Relaxed crystal structures

CeSbTe (Pnma), relaxed in r2SCAN+rVV10:
{"group": "Pnma", "cell": {"a": 18.876, "b": 4.366, "c": 4.366}, "sites": [["Ce", "4c", 0.1383, 0.25, 0.2454], ["Sb", "4c", 0, 0.25, 0.7421], ["Te", "4c", 0.3142, 0.25, 0.2468]]}

LaThSb2Te2 (P4/nmm), relaxed in r2SCAN+rVV10:
{"group": "P4/nmm", "origin": 2, "cell": {"a": 4.425, "c": 18.689}, "sites": [["La", "2c", 0.25, 0.25, 0.8865], ["Th", "2c", 0.25, 0.25, 0.3838], ["Sb", "4f", 0.75, 0.25, 0.2548], ["Te", "2c", 0.25, 0.25, 0.0665], ["Te", "2c", 0.25, 0.25, 0.5624]]}
